Relaxed structures from a DFT study of the reaction Ca* + B(CH3)3(g) → [1 B in Ca's place, with 1 CH3 adsorbed]* + Ca(CH3)2(g) at a top Ca atom (originally bonded to 5 O) on bare CaO(100)

They can include metastable forms and reference structures, such as a clean host or a free molecule. Learned potentials proposed many of the starting structures, and made any amorphous part.

A slab (48 Ca and 48 O atoms), relaxed in r2SCAN+rVV10 with the first 24 atoms held:
96
Lattice="12.1866 0 0 4.6871 11.2492 0 0 0 27.5" pbc="T T F"
O 0 0.001 6.023
Ca 9.844 0.47 6
O 7.499 0.938 6.024
Ca 5.157 1.407 6
O 2.812 1.876 6.024
Ca 12.656 2.345 6
O 10.311 2.813 6.023
Ca 7.969 3.282 6
O 5.623 3.75 6.023
Ca 3.282 4.218 6.001
O 13.123 4.688 6.023
Ca 10.781 5.157 6.001
O 8.436 5.625 6.024
Ca 6.093 6.094 6
O 3.749 6.563 6.024
Ca 13.593 7.032 6
O 11.249 7.5 6.023
Ca 8.906 7.969 6
O 6.562 8.437 6.024
Ca 4.219 8.906 6.001
O 14.061 9.375 6.024
Ca 11.718 9.844 6
O 9.374 10.313 6.023
Ca 7.031 10.781 6
O 9.844 0.469 8.35
O 5.156 1.407 8.35
O 12.655 2.344 8.35
O 7.968 3.282 8.35
O 10.78 5.157 8.35
O 6.094 6.094 8.35
O 13.593 7.032 8.35
O 11.718 9.844 8.35
O 7.031 10.782 8.35
Ca 0 0.001 8.364
Ca 7.499 0.938 8.363
Ca 2.812 1.875 8.364
Ca 10.312 2.813 8.363
Ca 5.625 3.75 8.364
O 3.281 4.219 8.35
Ca 13.124 4.688 8.363
Ca 8.437 5.625 8.364
Ca 3.75 6.563 8.364
Ca 11.249 7.5 8.364
O 8.906 7.969 8.35
Ca 6.562 8.438 8.364
O 4.219 8.906 8.35
Ca 14.061 9.375 8.364
Ca 9.374 10.313 8.363
O 0 0.001 10.768
Ca 9.843 0.469 10.754
O 7.499 0.938 10.768
Ca 5.156 1.407 10.754
O 2.812 1.875 10.768
Ca 12.656 2.344 10.754
O 10.312 2.813 10.768
Ca 7.968 3.282 10.754
O 5.625 3.751 10.768
Ca 3.281 4.219 10.754
O 13.124 4.688 10.768
Ca 10.78 5.157 10.754
O 8.437 5.625 10.768
Ca 6.094 6.094 10.754
O 3.75 6.562 10.768
Ca 13.593 7.031 10.754
O 11.25 7.5 10.768
Ca 8.906 7.969 10.754
O 6.562 8.438 10.768
Ca 4.218 8.906 10.754
O 14.062 9.375 10.768
Ca 11.718 9.844 10.754
O 9.375 10.313 10.768
Ca 7.031 10.781 10.754
Ca 0 0.001 13.118
O 9.843 0.469 13.093
Ca 7.499 0.938 13.118
O 5.156 1.407 13.093
Ca 2.812 1.876 13.118
O 12.656 2.344 13.094
Ca 10.311 2.813 13.118
O 7.968 3.281 13.093
Ca 5.625 3.751 13.118
O 3.281 4.219 13.093
Ca 13.124 4.688 13.118
O 10.78 5.157 13.094
Ca 8.437 5.626 13.118
O 6.094 6.094 13.094
Ca 3.75 6.563 13.118
O 13.593 7.031 13.093
Ca 11.249 7.5 13.118
O 8.906 7.969 13.093
Ca 6.562 8.438 13.118
O 4.218 8.906 13.093
Ca 14.061 9.375 13.118
O 11.718 9.844 13.094
Ca 9.374 10.312 13.118
O 7.031 10.781 13.093

A slab (1 B, 1 C, 47 Ca, 3 H and 48 O atoms), relaxed in r2SCAN+rVV10 with the first 24 atoms held:
100
Lattice="12.1866 0 0 4.6871 11.2492 0 0 0 27.5" pbc="T T F"
O 0 0.001 6.023
Ca 9.844 0.47 6
O 7.499 0.938 6.024
Ca 5.157 1.407 6
O 2.812 1.876 6.024
Ca 12.656 2.345 6
O 10.311 2.813 6.023
Ca 7.969 3.282 6
O 5.623 3.75 6.023
Ca 3.282 4.218 6.001
O 13.123 4.688 6.023
Ca 10.781 5.157 6.001
O 8.436 5.625 6.024
Ca 6.093 6.094 6
O 3.749 6.563 6.024
Ca 13.593 7.032 6
O 11.249 7.5 6.023
Ca 8.906 7.969 6
O 6.562 8.437 6.024
Ca 4.219 8.906 6.001
O 14.061 9.375 6.024
Ca 11.718 9.844 6
O 9.374 10.313 6.023
Ca 7.031 10.781 6
Ca 8.428 5.639 8.329
O 6.073 6.099 8.333
O 8.91 7.989 8.334
O 9.842 0.461 8.353
Ca 7.5 0.945 8.369
O 5.169 1.425 8.355
Ca 2.828 1.874 8.364
O 12.664 2.342 8.353
Ca 10.316 2.807 8.36
O 7.974 3.267 8.357
Ca 5.637 3.767 8.366
O 3.281 4.217 8.364
Ca 13.118 4.69 8.37
O 10.792 5.146 8.357
Ca 3.749 6.565 8.371
O 13.572 7.027 8.355
Ca 11.23 7.495 8.366
Ca 6.567 8.43 8.368
O 4.215 8.909 8.353
Ca 14.058 9.361 8.364
O 11.72 9.843 8.363
Ca 9.372 10.315 8.371
O 7.03 10.785 8.352
Ca 4.696 11.238 8.363
O 8.442 5.618 10.57
Ca 9.844 0.427 10.727
Ca 12.695 2.326 10.727
O 3.69 6.568 10.749
O 9.392 10.369 10.749
O 7.525 0.971 10.819
Ca 5.185 1.45 10.763
O 2.837 1.893 10.775
O 10.34 2.772 10.768
Ca 8.012 3.364 10.753
O 5.667 3.772 10.814
Ca 3.302 4.242 10.751
O 13.083 4.678 10.82
Ca 10.686 5.148 10.755
Ca 6.145 6.1 10.792
Ca 13.542 7.022 10.763
O 11.213 7.469 10.815
Ca 8.88 7.923 10.794
O 6.564 8.435 10.777
Ca 4.228 8.878 10.762
O 14.036 9.358 10.775
Ca 11.688 9.834 10.75
Ca 7.054 10.761 10.763
O 4.695 11.239 10.777
O 5.831 6.155 13.045
O 8.952 8.237 13.05
O 9.821 0.426 13.098
Ca 7.497 0.854 13.119
O 5.251 1.523 13.121
Ca 2.851 1.888 13.117
O 12.704 2.349 13.099
Ca 10.474 2.57 13.055
O 3.252 4.23 13.101
Ca 13.207 4.659 13.118
Ca 3.688 6.614 13.112
O 13.449 6.989 13.122
O 4.167 8.922 13.096
Ca 14.036 9.346 13.117
O 11.72 9.877 13.102
Ca 9.353 10.392 13.114
O 7.037 10.835 13.097
Ca 4.759 11.144 13.117
O 8.324 3.58 13.189
Ca 5.623 3.916 13.154
O 10.343 4.936 13.192
Ca 11.1 7.569 13.154
Ca 6.658 8.29 13.16
B 9.042 4.689 13.644
H 8.73 6.589 14.779
C 8.503 5.523 14.89
H 7.424 5.436 15.039
H 9 5.166 15.802

A slab (1 B, 1 C, 47 Ca, 3 H and 48 O atoms), relaxed in r2SCAN+rVV10 with the first 24 atoms held:
100
Lattice="12.1866 0 0 4.6871 11.2492 0 0 0 27.5" pbc="T T F"
O 0 0.001 6.023
Ca 9.844 0.47 6
O 7.499 0.938 6.024
Ca 5.157 1.407 6
O 2.812 1.876 6.024
Ca 12.656 2.345 6
O 10.311 2.813 6.023
Ca 7.969 3.282 6
O 5.623 3.75 6.023
Ca 3.282 4.218 6.001
O 13.123 4.688 6.023
Ca 10.781 5.157 6.001
O 8.436 5.625 6.024
Ca 6.093 6.094 6
O 3.749 6.563 6.024
Ca 13.593 7.032 6
O 11.249 7.5 6.023
Ca 8.906 7.969 6
O 6.562 8.437 6.024
Ca 4.219 8.906 6.001
O 14.061 9.375 6.024
Ca 11.718 9.844 6
O 9.374 10.313 6.023
Ca 7.031 10.781 6
O 5.154 1.409 8.345
O 3.282 4.218 8.345
O 10.797 5.153 8.33
Ca 8.45 5.635 8.325
O 8.908 7.986 8.331
O 9.841 0.476 8.365
Ca 7.504 0.942 8.371
Ca 2.804 1.87 8.361
O 12.647 2.338 8.359
Ca 10.306 2.825 8.369
O 7.963 3.268 8.352
Ca 5.626 3.751 8.352
Ca 13.112 4.693 8.364
O 6.079 6.094 8.354
Ca 3.756 6.566 8.372
O 13.6 7.038 8.362
Ca 11.242 7.496 8.367
Ca 6.571 8.427 8.37
O 4.224 8.902 8.367
Ca 14.065 9.377 8.376
O 11.727 9.848 8.361
Ca 9.375 10.299 8.364
O 7.022 10.776 8.359
Ca 16.867 11.245 8.373
O 8.432 5.621 10.562
Ca 5.154 1.389 10.713
Ca 7.969 3.375 10.746
Ca 3.263 4.225 10.714
O 13.152 4.684 10.737
O 9.381 10.341 10.738
Ca 9.835 0.493 10.78
O 7.501 0.982 10.82
O 2.802 1.87 10.779
Ca 12.638 2.356 10.754
O 10.277 2.831 10.817
O 5.601 3.735 10.757
Ca 10.728 5.18 10.792
Ca 6.183 6.057 10.752
O 3.79 6.548 10.823
Ca 13.565 7.03 10.762
O 11.251 7.502 10.779
Ca 8.907 7.913 10.795
O 6.566 8.399 10.821
Ca 4.237 8.89 10.781
O 14.068 9.379 10.793
Ca 11.705 9.821 10.762
Ca 7.035 10.763 10.754
O 16.865 11.244 10.79
Ca 5.419 3.614 13.047
O 11.019 5.115 13.043
O 8.959 8.212 13.049
O 9.808 0.535 13.129
Ca 7.492 0.862 13.12
O 5.167 1.406 13.09
Ca 2.744 1.832 13.105
O 12.653 2.324 13.1
O 3.283 4.234 13.091
Ca 13.167 4.695 13.106
Ca 3.665 6.588 13.122
O 13.648 7.051 13.102
O 4.268 8.846 13.132
Ca 14.035 9.362 13.13
O 11.759 9.893 13.101
Ca 9.402 10.355 13.108
O 7.01 10.789 13.1
Ca 16.851 11.239 13.13
Ca 10.376 2.953 13.156
O 7.788 3.7 13.19
O 6.449 5.733 13.19
Ca 11.118 7.409 13.16
Ca 6.712 8.456 13.157
B 7.551 5 13.648
H 8.655 6.609 14.691
C 8.357 5.574 14.895
H 9.257 5.011 15.152
H 7.702 5.59 15.777

A molecule (2 C, 1 Ca and 6 H atoms), relaxed in r2SCAN+rVV10:
9
pbc="F F F"
Ca -0.091 0.417 1.061
C 0.364 1.941 -0.699
H -0.532 2.444 -1.088
H 1.078 2.747 -0.48
H 0.786 1.395 -1.554
C -0.369 -1.919 0.756
H 0.573 -2.479 0.837
H -1.071 -2.429 1.429
H -0.737 -2.116 -0.261
